Relaxed point defects in LaSrInS3Se (Pnma)

Each is one defect in a periodic cell, named by the atoms that it adds and removes. Nearby atoms may have rearranged, and its site needn't be the most stable one. Unless it was free, the lattice is the bulk crystal's, which may come from another functional.

One S vacancy (In12La12S35Se12Sr12, charge +2), loosely relaxed in r2SCAN+rVV10:
83
Lattice="11.6512 0 0 0 12.1248 0 0 0 14.7246" pbc="T T T"
Se 1.649 3.036 0.231
Se 1.649 7.071 0.247
Se 1.651 11.109 0.229
Sr 7.16 1.01 1.347
S 4.952 7.075 1.419
S 4.966 2.947 1.457
Sr 7.09 5.048 1.477
Sr 7.092 9.101 1.477
S 4.966 11.2 1.456
In 10.967 3.035 1.671
In 11.011 7.074 1.719
In 10.971 11.113 1.671
La 2.996 1.009 2.213
La 3.146 5.049 2.33
La 3.144 9.101 2.335
S 8.672 3.003 2.902
S 8.716 7.075 2.885
S 8.674 11.144 2.903
S 0.117 1.01 3.089
S 0.156 5.023 3.059
S 0.157 9.123 3.063
S 5.981 5.05 4.298
S 5.973 9.092 4.293
S 2.993 2.977 4.463
S 2.904 7.072 4.455
S 2.992 11.174 4.465
La 9.178 1.011 4.965
La 8.976 5.048 4.997
La 8.97 9.1 5.001
In 5.206 7.072 5.6
Sr 1.334 1.011 5.905
In 5.039 3.285 5.917
Sr 1.287 5.059 5.874
S 10.775 7.074 5.95
Sr 1.288 9.088 5.874
In 5.038 10.857 5.917
S 10.827 3.049 5.982
S 10.826 11.096 5.982
Se 7.462 2.911 6.908
Se 7.462 11.247 6.898
Se 7.44 7.08 7.175
Se 4.211 1.009 7.477
Se 4.138 5.106 7.638
Se 4.136 9.04 7.641
S 0.9 1.012 8.778
S 0.868 5.048 8.771
Sr 10.373 7.076 8.826
S 0.869 9.102 8.771
Sr 10.399 3.03 8.856
Sr 10.399 11.117 8.855
In 6.499 1.01 8.992
In 6.45 5.121 9.116
In 6.447 9.023 9.12
La 2.668 3.039 9.756
La 2.597 7.073 9.809
La 2.667 11.11 9.756
S 8.749 1.01 10.201
S 8.74 5.054 10.221
S 8.738 9.096 10.223
S 5.653 3.033 10.344
S 5.653 11.116 10.343
S 5.596 7.073 10.482
S 11.491 3.033 11.674
S 11.49 7.076 11.671
S 11.493 11.118 11.674
S 2.945 1.011 11.856
S 2.916 5.04 11.885
S 2.915 9.106 11.885
La 8.537 3.034 12.356
La 8.519 7.075 12.391
La 8.537 11.115 12.358
In 0.658 1.014 13.027
In 0.631 5.059 13.058
In 0.631 9.093 13.059
S 6.714 1.012 13.245
Sr 4.578 3.03 13.249
Sr 4.577 11.119 13.249
S 6.71 5.042 13.313
Sr 4.551 7.073 13.276
S 6.71 9.107 13.311
Se 10.005 1.012 14.508
Se 9.986 5.051 14.509
Se 9.986 9.104 14.509

One S vacancy (In12La12S35Se12Sr12, charge -2), loosely relaxed in r2SCAN+rVV10:
83
Lattice="11.6512 0 0 0 12.1248 0 0 0 14.7246" pbc="T T T"
Se 1.62 3.039 0.21
Se 1.634 7.08 0.226
Se 1.635 11.099 0.208
S 4.92 7.08 1.389
S 4.956 11.167 1.446
Sr 7.114 1.015 1.465
S 4.938 2.966 1.468
Sr 7.086 9.069 1.526
Sr 7.057 5.063 1.567
In 10.931 3.04 1.701
In 10.988 7.087 1.703
In 10.953 11.096 1.696
La 2.934 1.023 2.253
La 3.103 5.048 2.359
La 3.129 9.112 2.377
S 8.74 7.077 2.916
S 8.675 11.137 2.944
S 8.647 3.007 2.975
S 0.135 5.055 3.034
S 0.057 1.006 3.066
S 0.175 9.103 3.061
S 2.753 3.029 4.297
S 6.027 9.061 4.317
S 6.032 5.116 4.359
S 2.985 11.185 4.388
S 2.898 7.078 4.465
In 5.714 11.659 4.59
La 9.05 1.005 5.109
La 8.927 5.055 5.092
La 8.935 9.099 5.077
In 5.264 2.75 5.498
In 5.176 7.087 5.734
Sr 1.391 1.013 5.905
S 10.86 3.023 5.946
Sr 1.304 5.044 5.873
Sr 1.358 9.134 5.888
S 10.867 11.117 5.935
S 10.81 7.091 5.958
Se 7.548 11.184 7.118
Se 7.534 7.103 7.169
Se 7.696 3.052 7.251
Se 4.172 5.043 7.636
Se 4.128 8.987 7.675
Se 4.049 1.008 7.819
S 0.847 0.985 8.786
S 0.881 5.057 8.765
Sr 10.385 7.069 8.845
S 0.863 9.086 8.77
Sr 10.351 11.11 8.82
Sr 10.401 3.028 8.854
In 6.474 1.006 8.971
In 6.44 9.1 9.032
In 6.47 5.01 9.054
La 2.719 3.004 9.696
La 2.727 7.059 9.682
La 2.715 11.106 9.692
S 8.752 1.003 10.28
S 8.758 5.057 10.282
S 8.733 9.086 10.253
S 5.7 11.108 10.446
S 5.715 3.018 10.481
S 5.723 7.052 10.466
S 11.442 3.034 11.692
S 11.417 7.067 11.702
S 11.434 11.096 11.696
S 2.898 0.996 11.87
S 2.895 5.043 11.866
S 2.897 9.082 11.856
La 8.467 11.108 12.347
La 8.458 3.025 12.352
La 8.455 7.065 12.373
In 0.609 1.004 13.019
In 0.609 5.051 13.047
In 0.615 9.077 13.044
Sr 4.532 7.065 13.238
S 6.662 0.996 13.346
Sr 4.529 3.026 13.269
Sr 4.532 11.101 13.251
S 6.668 5.042 13.392
S 6.665 9.095 13.362
Se 9.949 1.013 14.513
Se 9.944 5.022 14.517
Se 9.943 9.089 14.517

One S vacancy (In12La12S35Se12Sr12, charge +1, atomic moments summing to 0.5 μB), loosely relaxed in r2SCAN+rVV10:
83
Lattice="11.6512 0 0 0 12.1248 0 0 0 14.7246" pbc="T T T"
Se 1.639 3.048 0.218
Se 1.638 7.08 0.234
Se 1.645 11.102 0.221
Sr 7.129 1.025 1.392
S 4.94 7.092 1.407
S 4.958 2.972 1.467
Sr 7.088 5.064 1.487
Sr 7.08 9.116 1.495
S 4.956 11.201 1.466
In 10.962 3.044 1.686
In 10.999 7.085 1.709
In 10.952 11.114 1.675
La 2.984 1.033 2.225
La 3.122 5.055 2.333
La 3.136 9.109 2.33
S 8.665 3.01 2.932
S 8.722 7.095 2.891
S 8.656 11.169 2.936
S 0.102 1.001 3.063
S 0.139 5.05 3.052
S 0.162 9.129 3.059
S 6.049 5.08 4.278
S 5.974 9.108 4.32
S 2.865 3.014 4.373
S 2.908 7.093 4.454
S 2.984 11.187 4.469
La 9.121 1.047 5.04
La 8.966 5.063 5.031
La 8.959 9.109 5.016
In 5.215 7.045 5.61
In 5.194 3.016 5.658
Sr 1.317 1.037 5.892
S 10.855 3.066 5.944
Sr 1.31 5.064 5.866
S 10.784 7.088 5.948
Sr 1.288 9.106 5.874
In 5.038 10.899 5.921
S 10.814 11.113 5.977
Se 7.456 11.267 6.939
Se 7.617 2.971 7.121
Se 7.463 7.118 7.173
Se 4.22 4.954 7.523
Se 4.151 0.93 7.61
Se 4.155 9.02 7.632
S 0.883 1.014 8.779
Sr 10.389 3.039 8.832
S 0.898 5.056 8.764
Sr 10.384 7.068 8.833
S 0.881 9.087 8.77
Sr 10.395 11.121 8.852
In 6.499 1.042 9.004
In 6.463 5.055 9.058
In 6.453 9.03 9.124
La 2.703 3.022 9.709
La 2.679 11.112 9.737
La 2.648 7.056 9.76
S 8.755 1.007 10.238
S 8.737 5.063 10.241
S 8.748 9.093 10.234
S 5.664 3.032 10.41
S 5.599 7.032 10.429
S 5.686 11.114 10.377
S 11.473 3.038 11.669
S 11.473 7.079 11.678
S 11.476 11.11 11.677
S 2.932 1.011 11.854
S 2.911 5.04 11.853
S 2.92 9.09 11.857
La 8.511 3.038 12.354
La 8.518 7.071 12.395
La 8.511 11.115 12.362
In 0.641 1.015 13.014
In 0.626 5.057 13.046
In 0.637 9.092 13.054
S 6.697 1.011 13.279
Sr 4.56 3.036 13.265
S 6.697 5.053 13.321
Sr 4.543 7.067 13.257
S 6.698 9.093 13.32
Sr 4.564 11.112 13.257
Se 9.996 1.02 14.506
Se 9.978 5.046 14.506
Se 9.981 9.11 14.515

One S vacancy (In12La12S35Se12Sr12, charge -1, atomic moments summing to 0.6 μB), loosely relaxed in r2SCAN+rVV10:
83
Lattice="11.6512 0 0 0 12.1248 0 0 0 14.7246" pbc="T T T"
Se 1.628 3.035 0.219
Se 1.636 7.069 0.23
Se 1.641 11.099 0.214
S 4.927 7.073 1.401
Sr 7.115 1.009 1.456
S 4.94 2.964 1.459
Sr 7.065 5.049 1.543
Sr 7.084 9.076 1.522
S 4.953 11.175 1.45
In 10.932 3.038 1.687
In 10.988 7.073 1.706
In 10.956 11.095 1.691
La 2.955 1.012 2.254
La 3.123 5.043 2.357
La 3.129 9.114 2.373
S 8.726 7.066 2.918
S 8.672 11.132 2.946
S 8.653 2.998 2.964
S 0.146 5.037 3.048
S 0.068 1.011 3.067
S 0.161 9.1 3.06
S 6.027 9.141 4.312
S 2.865 3.006 4.387
S 5.999 5.109 4.355
S 2.955 11.169 4.39
S 2.907 7.072 4.464
In 5.617 11.73 4.773
La 9.071 0.991 5.086
La 8.952 5.046 5.063
La 8.947 9.094 5.068
In 5.157 3.027 5.745
In 5.191 7.162 5.695
Sr 1.37 0.996 5.901
Sr 1.3 5.044 5.876
Sr 1.351 9.119 5.886
S 10.861 11.102 5.945
S 10.855 3.022 5.953
S 10.809 7.08 5.961
Se 7.621 2.978 7.129
Se 7.546 11.144 7.137
Se 7.515 7.063 7.153
Se 4.186 5.021 7.615
Se 4.093 1.029 7.712
Se 4.125 8.965 7.67
S 0.861 0.984 8.785
Sr 10.399 3.017 8.847
S 0.889 5.047 8.768
Sr 10.391 7.068 8.846
S 0.868 9.087 8.772
Sr 10.358 11.103 8.827
In 6.48 0.972 8.977
In 6.449 9.105 9.012
In 6.465 5.046 9.087
La 2.719 2.999 9.692
La 2.707 7.068 9.705
La 2.723 11.099 9.677
S 8.757 5.044 10.249
S 8.729 9.079 10.248
S 8.749 1.003 10.262
S 5.71 3.01 10.44
S 5.675 11.107 10.43
S 5.703 7.07 10.463
S 11.44 3.03 11.69
S 11.421 7.061 11.705
S 11.437 11.098 11.694
S 2.904 0.99 11.854
S 2.9 5.036 11.857
S 2.896 9.085 11.854
La 8.48 11.102 12.346
La 8.47 3.02 12.352
La 8.454 7.063 12.364
In 0.617 1.002 13.016
In 0.618 5.046 13.049
In 0.615 9.078 13.043
Sr 4.529 7.063 13.246
S 6.673 0.994 13.33
Sr 4.534 3.019 13.259
Sr 4.533 11.101 13.254
S 6.672 5.035 13.368
S 6.672 9.091 13.355
Se 9.96 1.002 14.518
Se 9.953 5.031 14.525
Se 9.955 9.094 14.528

One Se vacancy (In12La12S36Se11Sr12, charge +2), relaxed in r2SCAN+rVV10:
83
Lattice="11.6512 0 0 0 12.1248 0 0 0 14.7246" pbc="T T T"
Se 1.661 3.053 0.24
Se 1.659 11.085 0.239
Se 1.646 7.067 0.258
S 4.954 3.034 1.411
Sr 7.11 5.05 1.441
S 4.949 7.068 1.392
Sr 7.111 9.089 1.439
S 4.955 11.104 1.41
Sr 7.089 1.008 1.474
In 10.999 3.049 1.684
In 11.042 7.069 1.732
In 10.999 11.091 1.687
La 3.139 1.006 2.322
La 3.126 5.055 2.338
La 3.128 9.081 2.337
S 8.746 7.07 2.844
S 8.714 3.027 2.881
S 8.712 11.114 2.879
S 0.162 1.007 3.005
S 0.159 5.031 3.088
S 0.157 9.106 3.088
S 6.039 8.992 4.25
S 5.918 1.003 4.324
S 6.038 5.141 4.256
S 2.912 3.012 4.513
S 2.888 7.07 4.479
S 2.914 11.129 4.514
La 8.909 1.006 4.998
La 8.978 5.078 4.973
La 8.979 9.064 4.972
In 5.238 3.175 5.507
In 5.24 10.956 5.506
Sr 1.151 1.008 5.743
In 5.122 7.07 5.735
Sr 1.264 5.044 5.9
Sr 1.264 9.097 5.899
S 10.708 3.031 5.977
S 10.768 7.07 5.968
S 10.71 11.11 5.976
Se 7.453 7.071 7.131
Se 7.358 2.929 7.159
Se 7.359 11.215 7.158
Se 4.141 4.987 7.548
Se 4.136 9.147 7.55
S 1.143 1.009 8.62
S 0.84 5.087 8.787
Sr 10.319 7.071 8.848
S 0.84 9.056 8.787
Sr 10.419 3.024 8.854
Sr 10.418 11.116 8.852
In 6.435 5.034 9.038
In 6.436 9.114 9.03
In 6.663 1.011 9.134
La 2.676 7.07 9.726
La 2.575 3.114 9.885
La 2.575 11.03 9.885
S 8.71 4.996 10.231
S 8.708 9.145 10.23
S 8.862 1.006 10.307
S 5.515 2.946 10.291
S 5.512 11.201 10.286
S 5.634 7.076 10.377
S 11.563 3.024 11.66
S 11.484 7.071 11.678
S 11.565 11.116 11.66
S 2.928 1.009 11.901
S 2.94 5.095 11.903
S 2.939 9.047 11.901
La 8.536 7.073 12.35
La 8.615 3.039 12.447
La 8.618 11.102 12.449
In 0.682 1.007 13.113
In 0.652 5.07 13.075
In 0.652 9.068 13.077
Sr 4.6 3.026 13.242
Sr 4.607 7.071 13.245
Sr 4.597 11.116 13.241
S 6.752 1.007 13.288
S 6.73 5.032 13.271
S 6.728 9.113 13.269
Se 10.013 1.008 14.492
Se 9.998 5.041 14.502
Se 9.997 9.1 14.501

One Se vacancy (In12La12S36Se11Sr12, charge -2), relaxed in r2SCAN+rVV10:
83
Lattice="11.6512 0 0 0 12.1248 0 0 0 14.7246" pbc="T T T"
Se 1.666 3.045 0.22
Se 1.647 7.063 0.24
Se 1.645 11.129 0.2
S 4.971 3.06 1.419
S 4.954 7.094 1.387
S 4.947 11.153 1.382
Sr 7.088 1.033 1.52
Sr 7.116 5.076 1.478
Sr 7.064 9.128 1.541
In 10.988 3.075 1.661
In 11.011 7.092 1.701
In 10.999 11.137 1.675
La 3.108 1.01 2.316
La 3.143 5.07 2.336
La 3.117 9.127 2.344
S 8.733 3.049 2.891
S 8.731 7.102 2.868
S 8.736 11.148 2.89
S 0.143 1.06 2.995
S 0.157 9.11 3.038
S 0.176 5.066 3.065
S 6.019 5.206 4.241
S 2.764 11.131 4.269
S 6.049 1.082 4.405
S 2.964 3.033 4.442
S 2.905 7.073 4.435
S 5.974 9.304 4.364
La 9.055 5.082 4.997
La 8.941 9.135 5.039
La 8.94 1.038 5.061
In 5.354 3.193 5.555
In 5.242 7.265 5.56
Sr 1.291 1.006 5.757
S 10.867 3.026 5.943
Sr 1.351 5.05 5.912
Sr 1.318 9.129 5.879
S 10.812 11.163 5.937
S 10.826 7.107 5.965
In 4.942 11.364 6.113
Se 7.679 3.192 7.031
Se 7.465 6.95 7.148
Se 7.676 10.829 7.209
Se 4.136 4.622 7.558
Se 4.032 8.642 7.619
S 1.15 1.005 8.647
In 6.128 0.989 8.77
Sr 10.398 2.974 8.835
S 0.871 5.04 8.799
Sr 10.346 7.069 8.831
S 0.852 9.089 8.793
Sr 10.371 11.124 8.831
In 6.45 4.997 9.04
In 6.46 9.046 8.995
La 2.736 11.024 9.742
La 2.737 3.058 9.834
La 2.633 7.039 9.782
S 8.662 0.988 10.206
S 8.767 5.039 10.241
S 8.752 9.06 10.293
S 5.642 7.024 10.393
S 5.547 10.942 10.423
S 5.666 3.124 10.552
S 11.511 11.118 11.635
S 11.499 3.007 11.658
S 11.475 7.052 11.675
S 2.934 0.967 11.869
S 2.906 5.047 11.927
S 2.874 9.058 11.898
La 8.436 2.986 12.271
La 8.5 11.126 12.316
La 8.52 7.055 12.377
In 0.634 0.992 13.048
In 0.618 5.036 13.064
In 0.601 9.089 13.052
Sr 4.589 7.067 13.238
Sr 4.571 11.074 13.237
S 6.68 0.976 13.343
Sr 4.563 3.016 13.281
S 6.709 5.058 13.351
S 6.721 9.071 13.356
Se 9.966 1.002 14.465
Se 9.982 5.031 14.502
Se 9.977 9.106 14.482

One Se vacancy (In12La12S36Se11Sr12, charge -1, atomic moments summing to 0.7 μB), relaxed in r2SCAN+rVV10:
83
Lattice="11.6512 0 0 0 12.1248 0 0 0 14.7246" pbc="T T T"
Se 1.661 3.053 0.217
Se 1.647 7.076 0.247
Se 1.655 11.123 0.221
S 4.959 3.066 1.406
S 4.948 7.111 1.4
S 4.952 11.161 1.388
Sr 7.095 1.042 1.499
Sr 7.109 5.08 1.455
Sr 7.068 9.13 1.536
In 10.996 3.085 1.667
In 11.02 7.104 1.711
In 11.006 11.134 1.676
La 3.124 1.018 2.337
La 3.138 5.083 2.339
La 3.139 9.148 2.383
S 8.733 3.064 2.877
S 8.733 7.094 2.863
S 8.739 11.151 2.871
S 0.148 1.061 2.998
S 0.179 5.076 3.066
S 0.166 9.122 3.061
S 6.016 5.222 4.234
S 6.046 1.101 4.36
S 5.981 9.326 4.384
S 2.848 11.159 4.384
S 2.954 3.05 4.451
S 2.913 7.089 4.467
La 8.958 1.041 5.019
La 9.008 5.083 5.005
La 8.976 9.137 5.012
In 5.32 3.218 5.532
In 5.229 7.283 5.587
Sr 1.268 1.033 5.756
S 10.828 3.048 5.945
Sr 1.322 5.065 5.91
Sr 1.305 9.138 5.891
S 10.818 11.176 5.93
S 10.8 7.101 5.964
In 5.08 11.405 6.069
Se 7.59 3.081 7.042
Se 7.435 6.931 7.146
Se 7.719 10.789 7.211
Se 4.105 4.676 7.568
Se 4.057 8.813 7.638
S 1.128 0.989 8.642
In 6.26 0.902 8.827
Sr 10.378 2.974 8.827
S 0.841 5.048 8.796
Sr 10.325 7.062 8.832
S 0.841 9.065 8.795
Sr 10.382 11.107 8.83
In 6.422 4.976 9.031
In 6.463 9.043 9.013
La 2.648 7.036 9.748
La 2.657 3.066 9.845
La 2.679 11.013 9.79
S 8.658 0.97 10.191
S 8.733 5.012 10.233
S 8.746 9.057 10.302
S 5.608 3.002 10.43
S 5.628 7.013 10.39
S 5.554 10.991 10.411
S 11.512 3.003 11.642
S 11.53 11.106 11.641
S 11.472 7.046 11.673
S 2.928 0.967 11.878
S 2.916 5.053 11.912
S 2.891 9.038 11.895
La 8.48 2.974 12.301
La 8.52 11.105 12.34
La 8.52 7.04 12.375
In 0.644 0.992 13.06
In 0.625 5.037 13.061
In 0.613 9.069 13.06
Sr 4.59 7.058 13.246
Sr 4.571 11.071 13.245
S 6.694 0.97 13.329
Sr 4.57 3.001 13.255
S 6.703 5.018 13.308
S 6.723 9.067 13.349
Se 9.976 0.999 14.454
Se 9.978 5.022 14.489
Se 9.983 9.102 14.49

One Sr vacancy (In12La12S36Se12Sr11, charge -2), relaxed in r2SCAN+rVV10:
83
Lattice="11.6512 0 0 0 12.1248 0 0 0 14.7246" pbc="T T T"
Se 1.648 3.026 0.218
Se 1.663 7.072 0.206
Se 1.65 11.118 0.221
S 4.942 3.021 1.399
S 4.944 7.075 1.397
S 4.941 11.128 1.405
Sr 7.082 1.01 1.5
Sr 7.088 5.051 1.487
Sr 7.089 9.098 1.484
In 11.013 2.997 1.708
In 11.007 7.071 1.673
In 11.01 11.144 1.705
La 3.152 5.029 2.394
La 3.149 9.116 2.395
La 3.097 1.014 2.496
S 8.723 3.045 2.864
S 8.736 7.074 2.861
S 8.722 11.104 2.866
S 0.189 5.049 3.016
S 0.186 9.093 3.018
S 0.132 1.006 3.092
S 6.054 1.009 4.326
S 5.993 5.067 4.315
S 5.995 9.08 4.31
S 2.903 3.029 4.49
S 2.87 7.073 4.5
S 2.904 11.12 4.489
La 9.115 1.012 5
La 8.946 5.05 5.04
La 8.949 9.094 5.038
In 5.155 3.012 5.666
In 5.153 7.076 5.681
In 5.159 11.136 5.656
Sr 1.254 4.956 5.878
S 10.788 7.07 5.94
Sr 1.255 9.19 5.879
S 10.719 11.055 5.95
S 10.721 3.089 5.951
Se 7.456 3.071 7.136
Se 7.478 7.074 7.143
Se 7.453 11.083 7.132
Se 4.221 1.007 7.608
Se 4.154 5.07 7.6
Se 4.148 9.061 7.609
S 0.923 1.011 8.714
Sr 10.423 3.003 8.818
S 0.871 5.064 8.773
Sr 10.38 7.075 8.822
S 0.872 9.085 8.776
Sr 10.423 11.142 8.817
In 6.455 1.008 9.035
In 6.479 5.036 9.037
In 6.477 9.112 9.032
La 2.683 2.999 9.649
La 2.683 11.15 9.648
La 2.7 7.073 9.695
S 8.742 1.009 10.226
S 8.769 5.043 10.239
S 8.764 9.103 10.241
S 5.672 3.04 10.442
S 5.681 7.075 10.412
S 5.671 11.104 10.443
S 11.476 3.034 11.674
S 11.482 7.077 11.666
S 11.474 11.114 11.673
S 2.929 1.008 11.832
S 2.921 5.042 11.824
S 2.919 9.104 11.822
La 8.509 3.03 12.361
La 8.524 7.071 12.366
La 8.507 11.118 12.364
In 0.648 1.01 13.034
In 0.647 5.052 13.041
In 0.647 9.099 13.043
Sr 4.54 3.027 13.244
Sr 4.547 7.074 13.226
Sr 4.541 11.117 13.248
S 6.693 1.011 13.326
S 6.696 5.055 13.323
S 6.697 9.088 13.32
Se 9.966 1.011 14.457
Se 9.977 5.059 14.479
Se 9.973 9.09 14.473

One Sr vacancy (In12La12S36Se12Sr11, charge -1, atomic moments summing to 0.7 μB), loosely relaxed in r2SCAN+rVV10:
83
Lattice="11.6512 0 0 0 12.1248 0 0 0 14.7246" pbc="T T T"
Se 1.649 3.022 0.227
Se 1.655 7.072 0.211
Se 1.647 11.12 0.225
S 4.934 3.02 1.413
S 4.936 7.076 1.408
S 4.93 11.128 1.413
Sr 7.072 1.011 1.489
Sr 7.076 5.049 1.47
Sr 7.076 9.101 1.469
In 11.009 2.992 1.711
In 11.008 7.07 1.669
In 11.006 11.149 1.707
La 3.139 5.031 2.394
La 3.135 9.114 2.395
La 3.079 1.013 2.487
S 8.728 7.074 2.835
S 8.71 3.046 2.855
S 8.71 11.105 2.857
S 0.168 5.045 3.027
S 0.163 9.097 3.03
S 0.108 1.005 3.116
S 6.016 1.01 4.312
S 5.984 5.072 4.3
S 5.982 9.073 4.299
S 2.88 3.028 4.494
S 2.862 7.073 4.515
S 2.876 11.118 4.492
La 9.065 1.015 4.983
La 8.928 5.064 5.009
La 8.925 9.08 5.005
In 5.138 3.03 5.625
In 5.138 11.118 5.62
In 5.144 7.071 5.683
Sr 1.234 4.958 5.878
S 10.769 7.073 5.931
Sr 1.234 9.185 5.877
S 10.668 3.095 5.97
S 10.661 11.05 5.973
Se 7.425 3.004 7.138
Se 7.472 7.077 7.131
Se 7.442 11.158 7.137
Se 4.151 0.994 7.602
Se 4.17 5.056 7.605
Se 4.177 9.088 7.604
S 1.003 1.012 8.686
Sr 10.436 3.017 8.832
S 0.892 5.056 8.777
Sr 10.396 7.072 8.818
S 0.896 9.089 8.775
Sr 10.44 11.13 8.838
In 6.488 5.043 9.036
In 6.491 9.103 9.036
In 6.465 1.014 9.072
La 2.73 3.038 9.695
La 2.709 7.069 9.697
La 2.733 11.108 9.692
S 8.774 1.011 10.231
S 8.775 5.04 10.228
S 8.776 9.105 10.228
S 5.688 3.04 10.448
S 5.688 7.074 10.413
S 5.694 11.11 10.446
S 11.514 3.017 11.655
S 11.496 7.076 11.658
S 11.512 11.131 11.654
S 2.945 1.008 11.837
S 2.937 5.054 11.843
S 2.935 9.089 11.841
La 8.528 3.028 12.372
La 8.531 7.073 12.362
La 8.526 11.119 12.373
In 0.654 5.054 13.04
In 0.653 9.095 13.042
In 0.669 1.01 13.062
Sr 4.569 7.072 13.241
S 6.705 1.011 13.316
Sr 4.551 3.026 13.261
S 6.708 5.049 13.308
S 6.707 9.094 13.307
Sr 4.553 11.117 13.26
Se 9.973 1.011 14.462
Se 9.987 5.053 14.462
Se 9.981 9.098 14.457

One La vacancy (In12La11S36Se12Sr12, charge -3), relaxed in r2SCAN+rVV10:
83
Lattice="11.6512 0 0 0 12.1248 0 0 0 14.7246" pbc="T T T"
Se 1.538 3.116 0.115
Se 1.537 11.031 0.111
Se 1.655 7.073 0.242
S 4.943 3.185 1.346
Sr 7.071 5.086 1.441
S 4.91 7.078 1.438
Sr 7.069 9.07 1.444
S 4.942 10.972 1.351
Sr 6.769 1.017 1.6
In 10.975 3.021 1.682
In 11.018 7.074 1.673
In 10.972 11.13 1.677
La 3.124 9.207 2.349
La 3.13 4.947 2.353
S 8.666 3.057 2.838
S 8.665 11.1 2.834
S 8.747 7.077 2.881
S 11.593 1.012 3.089
S 0.125 5.045 3.066
S 0.123 9.106 3.066
S 6.079 5.093 4.346
S 6.086 9.069 4.349
S 6.169 1.023 4.461
S 2.938 7.078 4.477
S 2.984 3.131 4.572
S 2.985 11.024 4.571
La 9.077 1.013 4.911
La 8.996 5.045 4.984
La 9 9.111 4.98
In 5.222 11.11 5.641
Sr 1.395 1.015 5.668
In 5.218 3.061 5.652
In 5.198 7.083 5.685
S 10.825 3.042 5.944
Sr 1.31 5.071 5.886
Sr 1.311 9.083 5.887
S 10.826 11.111 5.948
S 10.793 7.077 5.976
Se 7.511 3.085 7.181
Se 7.523 7.08 7.172
Se 7.506 11.079 7.184
Se 4.202 1.011 7.648
Se 4.182 5.09 7.654
Se 4.182 9.056 7.652
S 0.917 1.014 8.64
Sr 10.4 3.021 8.824
S 0.883 5.064 8.765
S 0.883 9.092 8.765
Sr 10.399 11.132 8.825
Sr 10.399 7.077 8.872
In 6.491 1.011 9.051
In 6.506 5.052 9.064
In 6.506 9.102 9.062
La 2.716 3.029 9.67
La 2.726 7.078 9.72
La 2.716 11.126 9.674
S 8.757 1.014 10.25
S 8.788 5.043 10.261
S 8.787 9.108 10.261
S 5.678 3.032 10.444
S 5.678 11.119 10.446
S 5.718 7.077 10.452
S 11.443 3.025 11.624
S 11.444 11.132 11.625
S 11.509 7.077 11.72
S 2.892 1.013 11.802
S 2.931 5.044 11.809
S 2.93 9.108 11.81
La 8.496 3.032 12.4
La 8.491 7.075 12.379
La 8.495 11.122 12.397
In 0.609 1.016 13.049
In 0.634 5.003 13.074
In 0.63 9.149 13.069
Sr 4.518 3.017 13.27
S 6.661 5.066 13.268
Sr 4.516 7.077 13.274
S 6.663 9.087 13.268
Sr 4.516 11.134 13.274
S 6.676 1.012 13.359
Se 9.936 1.015 14.452
Se 9.899 5.092 14.488
Se 9.898 9.066 14.486

One In vacancy (In11La12S36Se12Sr12, charge -3), relaxed in r2SCAN+rVV10:
83
Lattice="11.6512 0 0 0 12.1248 0 0 0 14.7246" pbc="T T T"
Se 1.671 7.069 0.248
Se 1.712 3.13 0.313
Se 1.713 11.01 0.311
S 4.964 3.018 1.376
S 4.973 7.072 1.4
S 4.968 11.124 1.375
Sr 7.131 1.01 1.452
Sr 7.104 5.036 1.478
Sr 7.105 9.105 1.479
In 11.019 2.966 1.617
In 11.018 11.175 1.615
In 11.035 7.07 1.709
La 3.071 1.006 2.242
La 3.109 5.042 2.299
La 3.109 9.102 2.3
S 8.734 3.039 2.92
S 8.716 7.07 2.893
S 8.733 11.104 2.919
S 0.166 1.008 3.098
S 0.108 5.026 3.078
S 0.11 9.112 3.078
S 6.024 1.007 4.303
S 6.004 5.05 4.314
S 6.003 9.089 4.315
S 2.915 3.022 4.439
S 2.885 7.073 4.447
S 2.914 11.123 4.44
La 8.974 1.007 5.013
La 8.981 5.047 5.008
La 8.982 9.091 5.007
In 5.181 3.013 5.67
In 5.156 7.069 5.684
In 5.18 11.127 5.669
Sr 1.295 1.01 5.867
Sr 1.28 5.041 5.86
Sr 1.28 9.101 5.861
S 10.787 3.028 5.989
S 10.79 7.069 5.975
S 10.788 11.112 5.989
Se 7.501 3.034 7.121
Se 7.502 7.075 7.132
Se 7.5 11.115 7.123
Se 4.164 1.006 7.54
Se 4.161 5.069 7.548
Se 4.159 9.071 7.549
S 0.835 1.01 8.723
S 0.873 5.081 8.74
S 0.874 9.068 8.741
Sr 10.379 3.052 8.896
Sr 10.376 7.074 8.87
Sr 10.378 11.092 8.895
In 6.464 5.055 9.035
In 6.463 9.082 9.034
In 6.432 1.007 9.085
La 2.683 7.074 9.704
La 2.607 2.983 9.821
La 2.613 11.165 9.817
S 8.724 1.008 10.239
S 8.715 5.06 10.254
S 8.712 9.081 10.253
S 5.599 3.063 10.352
S 5.623 7.07 10.394
S 5.604 11.078 10.353
S 3.011 1.008 11.728
S 11.465 3.044 11.659
S 11.483 7.074 11.706
S 11.46 11.106 11.658
S 2.931 5.077 11.85
S 2.93 9.066 11.849
La 8.688 3.004 12.442
La 8.527 7.071 12.401
La 8.684 11.138 12.441
In 0.61 4.968 12.995
In 0.607 9.181 12.989
Sr 4.554 2.988 13.195
Sr 4.577 7.071 13.243
Sr 4.553 11.153 13.195
S 6.738 1.009 13.266
S 6.721 5.023 13.304
S 6.722 9.117 13.305
Se 9.966 5.099 14.527
Se 9.968 9.048 14.527
Se 9.915 1.01 14.647
